Relaxed surfaces of TiNbTe4 (P2/m)

Miller indices refer to the conventional cell with roughly a = 6.5 Å, b = 3.7 Å, c = 6.8 Å, beta = 90.3°. A slab's termination, or an adsorbate's site, needn't be the most stable one. Unless it was free, the lattice is the bulk crystal's, which may come from another functional.

A (001) slab (2 Nb, 8 Te and 2 Ti atoms), relaxed in r2SCAN+D4:
12
Lattice="3.7413 0 0 0 6.482 0 0 0 25.1593" pbc="T T F"
Te 1.871 1.049 7.415
Te 0 4.342 7.389
Nb 1.871 3.236 9.172
Ti 0 6.477 9.17
Te 0 2.13 10.936
Te 1.871 5.42 10.908
Te 0 4.341 14.223
Te 1.871 1.051 14.252
Nb 1.871 3.235 15.987
Ti 0 6.476 15.989
Te 1.871 5.422 17.745
Te 0 2.129 17.77
